Relaxed surfaces of CaGdBi11Sr11Cu12S36 (Pm)

Miller indices refer to the conventional cell with roughly a = 11.7 Å, b = 12.0 Å, c = 11.4 Å, beta = 90.0°. A slab's termination, or an adsorbate's site, needn't be the most stable one. Unless it was free, the lattice is the bulk crystal's, which may come from another functional.

A (011) slab (22 Bi, 2 Ca, 24 Cu, 2 Gd, 72 S and 22 Sr atoms, net moment 14 μB), relaxed in r2SCAN with the first 68 atoms held:
144
Lattice="11.672 0 0 -0.0125 16.5835 0 0 0 31.4173" pbc="T T F"
S 8.318 7.879 11.962
S 9.189 16.162 11.999
S 6.409 2.244 12.148
Bi 0.184 7.762 12.097
S 11.108 10.56 12.095
Bi 5.627 16.047 12.117
Sr 7.912 4.894 12.214
Sr 9.602 13.185 12.214
Cu 8.554 1.692 12.718
Cu 8.958 9.984 12.689
Cu 3.109 9.458 13.194
Cu 2.8 1.189 13.367
Sr 3.765 6.244 13.691
Sr 2.089 14.591 13.672
Bi 11.538 3.374 13.822
S 5.261 8.9 13.793
Bi 6.031 11.685 13.803
S 0.615 0.636 13.888
S 3.35 3.337 13.862
S 2.498 11.59 13.903
S 10.2 5.86 14.121
S 7.301 14.151 14.104
S 1.475 8.204 14.524
S 4.391 16.489 14.564
S 9.205 2.473 14.777
Bi 0.2 10.713 14.832
S 8.321 10.771 14.771
S 11.108 13.454 14.828
Gd 5.697 2.365 14.891
S 6.409 5.111 14.855
Sr 7.895 7.783 14.978
Sr 9.608 16.087 14.983
Cu 8.554 4.573 15.439
Cu 8.958 12.894 15.437
Cu 2.8 3.954 15.978
Cu 3.109 12.419 15.991
Sr 3.765 9.189 16.445
Ca 1.97 0.855 16.49
Bi 6.006 14.617 16.545
S 0.615 3.465 16.56
Bi 11.493 6.315 16.556
S 5.261 11.854 16.583
S 2.453 14.565 16.647
S 3.34 6.181 16.673
S 7.258 0.575 16.786
S 10.242 8.774 16.885
S 4.403 2.832 17.328
S 1.475 11.163 17.319
S 9.201 5.412 17.508
S 8.318 13.74 17.497
Bi 5.639 5.301 17.629
S 6.408 8.1 17.599
Bi 0.184 13.612 17.622
S 11.109 16.406 17.583
Sr 9.621 2.437 17.754
Sr 7.895 10.734 17.765
Cu 8.556 7.537 18.195
Cu 8.963 15.829 18.194
Cu 2.728 7.025 18.736
Cu 3.121 15.339 18.713
Sr 2.101 3.831 19.172
Sr 3.765 12.107 19.228
Bi 6.019 0.961 19.31
S 0.573 6.464 19.33
Bi 11.493 9.242 19.321
S 5.262 14.765 19.32
S 2.466 0.862 19.368
S 3.34 9.133 19.461
Cu 3.317 3.96 8.087
S 2.527 6.07 8.133
Cu 2.536 12.099 8.058
S 5.355 3.054 8.233
S 0.487 11.252 8.21
S 3.265 14.221 8.166
Sr 3.847 0.52 8.342
Bi 6.176 5.618 8.486
Ca 1.911 8.808 8.505
Bi 11.374 13.828 8.473
S 10.18 0.129 8.569
S 7.347 8.41 8.581
S 1.68 2.55 8.9
S 4.161 10.726 8.921
S 8.453 4.835 9.225
S 9.071 13.096 9.178
Bi 0.407 4.885 9.304
Bi 5.413 13.092 9.342
Cu 8.53 15.282 9.319
S 11.158 7.659 9.396
Sr 9.577 10.156 9.444
S 6.35 15.893 9.388
Sr 7.915 1.861 9.486
Cu 8.951 7.026 9.614
Cu 3.156 6.529 10.316
Cu 2.675 14.812 10.338
Bi 6.118 8.861 10.844
Bi 11.349 0.559 10.853
S 5.274 5.919 10.933
S 0.546 14.182 10.922
Sr 3.794 3.242 11.006
Sr 2.04 11.546 10.985
S 3.303 0.286 11.221
S 2.503 8.595 11.17
S 10.239 2.974 11.34
S 7.26 11.289 11.321
S 1.461 5.241 11.658
S 4.343 13.492 11.685
S 7.355 3.493 19.727
S 10.158 11.727 19.86
S 4.442 5.752 20.113
S 1.426 14.047 20.061
S 8.377 0.128 20.215
S 9.157 8.443 20.239
S 6.369 11.105 20.28
Sr 9.645 5.492 20.432
Sr 7.888 13.748 20.426
S 11.151 2.806 20.525
Bi 5.575 8.253 20.473
Bi 0.331 0.014 20.56
Cu 9 2.201 21.082
Cu 8.459 10.569 21.18
Sr 2.166 6.952 21.947
Bi 0.054 12.474 21.861
S 5.34 1.094 22.01
Sr 3.845 15.111 22.038
Bi 6.261 3.915 22.064
S 0.547 9.428 22.08
Cu 3.183 1.743 22.161
S 2.635 3.932 22.226
Cu 2.708 10.115 22.228
S 3.19 12.285 22.304
S 7.523 6.204 22.517
S 10.04 14.339 22.611
S 1.552 0.287 22.835
Gd 5.666 11.297 22.844
S 4.441 8.766 22.864
Bi 0.355 3.197 22.992
Sr 9.689 8.237 23.117
S 6.401 13.936 23.14
Sr 7.843 16.45 23.099
S 11.242 5.705 23.219
S 8.405 2.754 23.257
Cu 9.189 4.853 23.35
Cu 8.477 12.881 23.274
S 8.279 10.687 23.476

A (011) slab (22 Bi, 2 Ca, 24 Cu, 2 Gd, 72 S and 22 Sr atoms, net moment 14 μB), relaxed in r2SCAN with the first 69 atoms held:
144
Lattice="11.672 0 0 -0.0125 16.5835 0 0 0 31.48" pbc="T T F"
S 8.318 4.975 12.003
S 9.189 13.23 12.014
Bi 0.184 4.847 12.128
S 11.109 7.641 12.089
Bi 5.627 13.119 12.135
S 6.396 15.918 12.104
Sr 7.895 1.969 12.271
Sr 9.608 10.255 12.259
Cu 8.963 7.064 12.7
Cu 8.543 15.355 12.701
Cu 3.121 6.574 13.219
Cu 2.715 14.844 13.242
Sr 3.765 3.342 13.734
Sr 2.089 11.649 13.677
Bi 11.493 0.477 13.826
S 5.262 6 13.826
Bi 6.006 8.779 13.816
S 0.56 14.283 13.836
S 2.453 8.681 13.874
S 3.34 0.368 13.967
S 10.2 2.935 14.142
S 7.301 11.243 14.142
S 1.442 5.313 14.553
S 4.373 13.575 14.586
S 8.318 7.879 14.746
S 9.189 16.162 14.783
S 6.409 2.244 14.932
Bi 0.184 7.762 14.881
S 11.108 10.56 14.879
Bi 5.627 16.047 14.901
Sr 7.912 4.894 14.998
Sr 9.602 13.185 14.998
Cu 8.554 1.692 15.502
Cu 8.958 9.984 15.473
Cu 3.109 9.458 15.978
Cu 2.8 1.189 16.151
Sr 3.765 6.244 16.475
Sr 2.089 14.591 16.456
S 3.35 3.337 16.646
Bi 11.538 3.374 16.606
S 5.261 8.9 16.577
Bi 6.031 11.685 16.587
S 0.615 0.636 16.672
S 2.498 11.59 16.687
S 10.2 5.86 16.905
S 7.301 14.151 16.888
S 1.475 8.204 17.308
S 4.391 16.489 17.348
S 9.205 2.473 17.561
S 6.409 5.111 17.639
Bi 0.2 10.713 17.616
S 8.321 10.771 17.555
S 11.108 13.454 17.612
Gd 5.697 2.365 17.675
Sr 7.895 7.783 17.762
Sr 9.608 16.087 17.767
Cu 8.554 4.573 18.223
Cu 8.958 12.894 18.221
Cu 2.8 3.954 18.762
Cu 3.109 12.419 18.775
Sr 3.765 9.189 19.229
Ca 1.97 0.855 19.274
S 0.615 3.465 19.344
Bi 11.493 6.315 19.34
Bi 6.006 14.617 19.329
S 5.261 11.854 19.367
S 2.453 14.565 19.431
S 3.34 6.181 19.457
S 7.258 0.575 19.57
Cu 3.332 0.916 8.105
S 5.384 0.077 8.232
S 2.57 3.017 8.208
S 3.318 11.348 8.155
Cu 2.665 9.252 8.283
Sr 2.049 5.892 8.353
S 0.585 8.407 8.37
Sr 3.828 14.146 8.364
Bi 6.177 2.636 8.521
Bi 11.403 10.936 8.51
S 7.351 5.494 8.581
S 10.156 13.739 8.612
S 1.651 16.157 8.945
S 4.237 7.843 9.058
S 9.087 10.125 9.186
S 8.456 1.857 9.256
Bi 0.411 1.915 9.381
Cu 8.97 4.057 9.375
S 11.161 4.685 9.39
Cu 8.531 12.291 9.402
S 6.356 12.881 9.408
Sr 9.613 7.194 9.488
Gd 5.452 10.206 9.484
Sr 7.903 15.465 9.498
Cu 3.153 3.613 10.387
Cu 2.779 11.69 10.364
Bi 6.143 5.944 10.863
Bi 11.366 14.192 10.9
Sr 3.8 0.321 11.029
S 5.285 2.996 10.965
S 0.595 11.204 10.954
Ca 1.994 8.557 11.063
S 2.491 5.704 11.204
S 3.299 13.936 11.21
S 7.214 8.435 11.288
S 10.28 0.053 11.366
S 1.499 2.314 11.73
S 4.31 10.653 11.829
S 10.204 8.84 19.751
S 4.447 2.812 20.136
S 1.443 11.12 20.129
S 8.352 13.796 20.241
S 9.169 5.485 20.261
Sr 9.66 2.53 20.457
S 6.397 8.189 20.518
Sr 7.869 10.838 20.458
S 11.124 16.48 20.47
Bi 5.529 5.245 20.578
Bi 0.284 13.507 20.571
Cu 8.528 7.564 21.102
Cu 9.057 15.782 21.111
Cu 3.103 15.35 21.647
Bi 6.217 0.986 21.977
Sr 2.123 3.922 21.954
S 0.538 6.458 22.048
Cu 2.722 7.077 22.043
Sr 3.76 12.219 22.013
S 5.3 14.771 22.014
S 2.59 0.95 22.087
Bi 11.282 9.243 22.093
S 3.232 9.273 22.246
S 7.501 3.28 22.503
S 10.016 11.586 22.512
S 1.518 13.993 22.824
Bi 0.347 0.18 22.925
S 4.351 5.679 22.889
Bi 5.511 8.484 22.968
Sr 9.713 5.274 23.12
Sr 7.796 13.583 23.102
S 11.238 2.755 23.249
S 8.365 16.451 23.18
S 9.133 8.135 23.282
S 6.307 11.059 23.264
Cu 9.177 1.953 23.359
Cu 8.363 10.233 23.378

A (10-1) slab (22 Bi, 2 Ca, 24 Cu, 2 Gd, 72 S and 22 Sr atoms, net moment 13.1 μB), relaxed in r2SCAN with the first 63 atoms held:
144
Lattice="12.0563 0 0 0 16.3152 0 0 0 31.5985" pbc="T T F"
Bi 2.005 13.682 12.725
Bi 6.028 13.697 12.686
Bi 10.052 13.682 12.725
S 3.993 11.738 12.87
S 8.063 11.738 12.87
S 0 11.774 12.88
Gd 0 5.73 12.986
Bi 4.014 5.789 13.008
Bi 8.042 5.789 13.008
S 0 8.399 13.61
S 3.998 8.343 13.682
S 8.058 8.343 13.682
S 4.028 2.673 13.807
S 8.028 2.673 13.807
S 0 2.793 13.763
Cu 0 0.211 13.951
Cu 4.027 0.207 13.962
Cu 8.03 0.207 13.962
Cu 1.901 8.014 14.792
Cu 10.155 8.014 14.792
Cu 6.028 8.139 14.768
S 2.013 5.644 14.928
S 10.043 5.644 14.928
S 6.028 5.661 14.935
S 1.997 0.025 15.066
S 10.059 0.025 15.066
S 6.028 16.299 15.104
Bi 6.028 2.553 15.749
Bi 2.013 2.584 15.752
Bi 10.043 2.584 15.752
S 6.028 12.894 15.846
S 2.012 12.93 15.869
S 10.045 12.93 15.869
Bi 0 10.931 16.002
Bi 4.015 10.987 16.011
Bi 8.041 10.987 16.011
S 1.946 9.05 16.861
S 10.11 9.05 16.861
S 6.028 9.112 16.857
Sr 0 15.073 16.948
Sr 4.005 6.836 17.003
Sr 8.052 6.836 17.003
Sr 3.999 15.067 16.979
Sr 8.057 15.067 16.979
Ca 0 6.864 17.162
S 0 1.78 17.644
S 3.997 1.775 17.651
S 8.06 1.775 17.651
S 6.028 4.987 18.313
S 1.981 5.052 18.311
S 10.075 5.052 18.311
Cu 1.982 12.823 18.337
Cu 6.028 12.844 18.314
Cu 10.075 12.823 18.337
Cu 0 3.897 18.54
Cu 3.992 3.887 18.567
Cu 8.065 3.887 18.567
S 0 11.687 18.571
S 4.012 11.712 18.55
S 8.045 11.712 18.55
S 6.028 14.954 19.225
S 1.972 14.913 19.266
S 10.084 14.913 19.266
S 6.028 4.725 7.662
S 2.057 4.8 7.713
S 9.999 4.8 7.713
Bi 4.021 2.814 7.941
Bi 8.035 2.814 7.941
Bi 0 2.577 8
S 6.028 0.792 8.537
S 1.919 0.722 8.583
S 10.137 0.722 8.583
Sr 0 6.817 8.936
Sr 3.989 6.828 9.008
Sr 8.067 6.828 9.008
Sr 4.005 14.977 9.132
Sr 8.051 14.977 9.132
Ca 0 14.969 9.326
S 0 9.589 9.47
S 3.996 9.595 9.499
S 8.06 9.595 9.499
Cu 0 11.779 9.846
Cu 3.991 11.782 9.92
Cu 8.065 11.782 9.92
S 1.972 13.008 9.986
S 6.028 12.959 10
S 10.084 13.008 9.986
Cu 1.957 4.474 10.089
Cu 6.028 4.494 10.118
Cu 10.1 4.474 10.089
S 0 3.303 10.434
S 4.012 3.346 10.415
S 8.044 3.346 10.415
S 1.961 6.5 11.139
S 10.095 6.5 11.139
S 6.028 6.55 11.094
Sr 1.987 9.622 11.639
Sr 6.028 9.637 11.614
Sr 10.07 9.622 11.639
Sr 6.028 1.546 11.732
Sr 2.021 1.54 11.776
Sr 10.035 1.54 11.776
S 4.035 15.64 11.875
S 8.021 15.64 11.875
S 0 15.661 11.88
Sr 6.028 9.834 19.793
S 0 7.591 19.938
Sr 2.031 9.8 19.87
Sr 10.025 9.8 19.87
Sr 2.008 1.605 20.039
Sr 6.028 1.58 20.031
Sr 10.049 1.605 20.039
S 4.024 7.569 20.008
S 8.032 7.569 20.008
Bi 2.017 5.666 20.814
Bi 6.028 5.715 20.795
Bi 10.039 5.666 20.814
S 0 3.794 21.006
S 3.993 3.784 21.01
S 8.063 3.784 21.01
Gd 0 14.148 21.093
Bi 4.053 14.034 21.339
Bi 8.003 14.034 21.339
S 0 11.317 21.69
S 4.165 11.041 21.809
S 7.891 11.041 21.809
S 4.002 0.38 22.021
S 8.054 0.38 22.021
S 0 0.477 22.012
Cu 0 8.12 22.147
Cu 4.01 8.444 22.181
Cu 8.046 8.444 22.181
Cu 1.953 16.07 22.693
Cu 6.028 16.127 22.725
Cu 10.103 16.07 22.693
S 1.96 8.461 23.116
S 10.097 8.461 23.116
S 2.014 13.858 23.06
S 10.043 13.858 23.06
S 6.028 8.23 23.161
S 6.028 13.877 23.184
Bi 6.028 10.847 23.523
Bi 1.555 10.93 23.793
Bi 10.501 10.93 23.793

A (11-1) slab (22 Bi, 2 Ca, 24 Cu, 2 Gd, 72 S and 22 Sr atoms, net moment 14 μB), relaxed in r2SCAN with the first 54 atoms held:
144
Lattice="16.3152 0 0 -7.9561 14.5504 0 0 0 28.8728" pbc="T T F"
Cu 0.345 10.452 12.04
S 2.715 10.284 12.09
S -0.04 12.69 12.125
S 8.334 10.22 12.213
S 5.566 12.604 12.252
Cu 8.148 12.499 12.408
Bi 2.633 0.296 12.514
S 3.372 5.062 12.648
Cu 11.831 5.062 12.648
Sr 1.523 7.472 12.695
Sr 9.607 7.49 12.678
Bi 5.775 9.822 12.773
S 0.755 2.459 12.944
S -4.571 9.758 12.871
S 6.584 7.116 13.236
S 9.72 4.551 13.403
S 4.577 1.862 13.748
S -0.691 9.257 13.729
Bi 10.526 1.803 13.874
Sr -1.521 4.208 13.911
Sr 6.72 4.155 13.99
S -3.353 6.6 13.973
Cu 4.472 6.607 13.997
Bi -2.572 11.35 14.107
Cu 0.345 13.603 14.169
S 2.715 13.62 14.344
S 7.972 1.412 14.423
S 8.334 13.53 14.45
S 13.643 1.367 14.544
Cu -0.207 1.278 14.672
Bi 2.618 3.651 14.735
Cu -4.464 8.401 14.933
S 3.307 8.416 14.911
Sr 9.602 10.821 14.891
Bi 5.775 13.158 15.028
Ca 1.496 10.701 15.068
S -4.571 13.092 15.124
S 0.755 5.758 15.172
S 6.579 10.431 15.467
S 9.761 7.889 15.708
S -0.691 12.482 15.908
S 4.577 5.235 16.026
Bi 10.526 5.14 16.129
Sr -1.502 7.525 16.165
S -3.328 9.912 16.236
Cu 4.463 9.93 16.21
Sr 6.733 7.488 16.259
Bi 5.329 0.122 16.363
Cu 8.177 2.486 16.46
S 10.654 2.392 16.598
S 0.016 2.297 16.738
S 7.972 4.776 16.696
S 13.643 4.681 16.783
Cu -0.207 4.595 16.913
S 8.354 3.589 7.632
S 5.32 5.82 7.831
S -4.667 13.216 8.04
Sr 9.407 0.885 8.144
S 11.704 3.003 8.296
Cu 7.493 5.605 8.306
S 9.13 10.381 8.412
Bi 6.019 3.054 8.471
Ca 1.46 0.634 8.688
Bi 10.641 8.111 8.725
S 6.654 0.369 8.782
S 1.867 12.474 8.903
Cu 3.802 13.344 8.887
S 5.57 14.444 9.027
S -0.487 2.558 9.133
S -3.575 9.725 9.278
Cu 4.454 0.064 9.397
Bi 13.753 4.146 9.352
Bi 2.598 9.783 9.524
Sr -1.457 12.075 9.504
Sr 6.87 11.911 9.615
S 0.014 9.569 9.765
Cu 11.902 1.269 9.885
S 8.474 6.789 9.916
S 2.509 7.061 9.877
Cu 8.235 9.028 10.007
S 5.696 9.252 9.99
Bi -5.321 11.65 9.969
Cu -0.05 7.459 10.125
Bi 5.178 6.628 10.231
S 3.308 1.836 10.32
Sr 9.78 4.103 10.318
Sr 1.462 4.189 10.558
S 11.74 6.553 10.657
S -7.309 13.694 10.716
S 6.615 3.656 10.928
S 9.935 1.151 11.097
S -0.772 5.865 11.377
Sr 14.754 0.908 11.601
S -3.396 13.195 11.564
Sr 6.749 0.772 11.747
Cu 4.492 3.29 11.707
S 12.951 3.288 11.66
Gd 2.579 13.068 11.657
Bi -2.675 8.062 11.826
Bi 2.701 6.906 17.034
Cu -4.442 11.704 17.142
S 3.307 11.672 17.156
Sr -6.747 14.167 17.151
S 3.376 1.777 17.283
Sr 1.553 14.069 17.282
Bi 13.8 1.868 17.36
S 0.749 9.164 17.452
S 6.409 13.753 17.805
S 9.769 11.214 17.919
S 7.265 1.319 18.166
S 4.642 8.44 18.226
Gd 10.832 8.487 18.333
Sr -1.476 10.767 18.359
Cu 0.311 7.45 18.645
Sr 6.554 10.835 18.607
S -3.294 13.146 18.565
S 10.616 5.735 18.824
S -2.723 7.92 18.825
Bi 5.278 3.325 18.85
S 8.008 8.237 18.91
Cu 8.098 6.007 18.96
S -0.021 5.416 19.149
Cu 4.426 13.661 19.06
Sr 9.475 3.091 19.234
Bi -2.673 5.379 19.305
Cu 3.478 0.335 19.473
Sr 1.428 2.868 19.465
Bi 2.577 10.777 19.484
S 3.57 5.327 19.617
S 0.531 12.364 19.749
S 10.768 0.552 19.83
Cu 12.568 1.621 20.012
S 1.281 0.053 20.061
S 14.521 2.466 20.098
Bi 5.641 6.807 20.163
S 7.173 4.57 20.446
Bi -5.952 11.821 20.435
Sr -1.421 14.382 20.424
Cu 8.881 9.367 20.601
S 4.609 11.916 20.583
S 4.481 1.879 20.81
Sr 6.948 14.077 20.777
S 11.098 9.293 20.895
S 7.998 11.362 21.284

A (111) slab (22 Bi, 2 Ca, 24 Cu, 2 Gd, 72 S and 22 Sr atoms, net moment 14 μB), relaxed in r2SCAN with the first 53 atoms held:
144
Lattice="16.2973 0 0 7.9469 14.5554 0 0 0 28.7532" pbc="T T F"
Cu 16.274 14.16 11.922
S 8.554 1.926 12.078
S 13.828 14.065 12.058
S 2.853 1.777 12.243
S 8.15 13.957 12.186
Cu 16.686 1.708 12.399
Gd 13.861 4.02 12.518
S 13.1 8.785 12.609
Cu 20.968 8.817 12.613
Sr 6.908 11.242 12.6
Sr 14.963 11.195 12.67
Bi 10.706 13.583 12.733
S 21.062 13.515 12.809
S 15.705 6.141 12.902
S 9.907 10.854 13.174
S 6.786 8.317 13.373
S 17.242 12.985 13.65
Bi 5.978 5.569 13.806
S 11.922 5.612 13.757
Sr 9.817 7.901 13.928
Sr 17.988 7.938 13.864
Cu 12.019 10.338 13.938
S 19.832 10.335 13.942
Bi 11.173 0.552 14.051
Cu 8.354 2.916 14.15
S 5.87 2.838 14.266
S 8.554 5.208 14.298
S 16.48 2.71 14.455
S 2.853 5.11 14.497
Cu 16.686 4.991 14.619
Bi 13.837 7.378 14.719
S 13.1 12.149 14.884
Cu 20.968 12.133 14.856
Sr 14.949 14.527 14.941
Sr 23.195 14.554 14.862
Bi 2.77 2.322 15.028
S 13.156 2.364 14.966
S 15.745 9.524 15.14
S 9.905 14.2 15.513
S 6.786 11.614 15.603
S 9.302 1.743 15.884
Bi 6.016 8.911 16.047
S 11.913 8.948 15.992
Sr 17.988 11.299 16.138
Sr 9.817 11.253 16.196
S 19.869 13.697 16.166
Bi 11.173 3.887 16.307
Cu 8.327 6.217 16.395
Cu 11.998 13.686 16.353
S 5.881 6.125 16.533
S 8.553 8.523 16.62
S 16.5 6.047 16.681
S 19.174 8.417 16.777
S 8.207 7.345 7.591
S 11.256 9.562 7.839
S 12.938 2.292 8.09
Sr 7.118 4.665 8.066
S 4.828 6.803 8.235
Cu 9.077 9.346 8.256
Sr 15.015 4.332 8.427
S 23.632 14.164 8.404
Bi 10.528 6.781 8.499
S 6.798 1.675 8.674
Bi 22.175 11.828 8.689
Cu 4.851 2.523 8.861
S 9.827 4.168 8.889
S 3.055 3.605 9.024
S 17.032 6.332 9.094
S 20.051 13.383 9.246
Bi 19.08 7.925 9.326
Sr 10.06 1.309 9.381
Bi 13.955 13.594 9.491
Sr 1.661 1.118 9.615
Cu 12.041 3.807 9.592
S 16.533 13.334 9.691
Cu 4.625 5.091 9.812
S 8.078 10.538 9.852
S 14.015 10.856 9.856
Cu 8.273 12.776 9.943
Bi 13.787 0.779 9.992
S 10.805 13.023 9.975
Cu 16.559 11.229 10.108
S 13.227 5.635 10.207
Bi 11.365 10.403 10.225
Sr 6.773 7.883 10.253
Sr 15.022 7.922 10.515
S 21.086 10.267 10.616
S 15.747 2.879 10.721
S 6.631 4.957 11.032
S 9.883 7.295 10.951
S 17.252 9.611 11.351
Sr 18.033 4.648 11.512
Bi 5.999 2.368 11.564
S 11.863 2.417 11.563
S 19.857 7.021 11.632
Ca 9.699 4.508 11.693
Cu 12.035 6.873 11.714
Bi 19.163 11.798 11.778
Cu 16.562 8.339 16.939
S 5.14 1.074 16.984
Bi 13.804 10.641 16.992
Sr 15.283 3.362 17.118
Cu 13.044 0.846 17.158
Bi 19.04 5.566 17.197
Sr 7.03 3.274 17.267
S 13.152 5.543 17.279
S 15.659 12.897 17.537
S 2.067 2.906 17.723
S 15.168 0.466 17.907
S 9.225 5.061 18.129
Sr 10.017 0.006 18.274
S 12.067 12.325 18.312
S 11.895 2.343 18.476
Bi 21.58 12.025 18.597
Ca 9.834 14.527 18.577
Cu 4.19 2.487 18.717
Bi 11.216 7.094 18.848
Cu 8.414 9.627 18.782
Cu 16.449 11.291 18.762
S 5.86 9.433 18.862
S 8.733 11.879 18.917
S 18.911 11.639 18.965
S 16.4 9.162 19.12
Sr 6.998 6.761 19.215
Gd 13.842 14.446 19.176
Bi 18.99 8.863 19.326
Cu 13.043 4.066 19.433
Sr 15.027 6.571 19.469
S 12.888 9.09 19.548
S 8.018 1.459 19.732
S 5.541 4.215 19.675
Cu 3.834 5.411 19.885
S 15.246 3.703 20.081
S 18.19 6.24 20.111
Bi 10.806 10.605 20.192
Bi 14.531 1.073 20.348
Sr 9.982 3.496 20.346
S 3.811 0.918 20.404
S 9.317 8.326 20.429
Cu 7.644 13.006 20.478
Sr 1.773 3.106 20.685
S 12.047 5.602 20.774
S 21.785 12.815 20.989
S 0.548 0.469 21.162
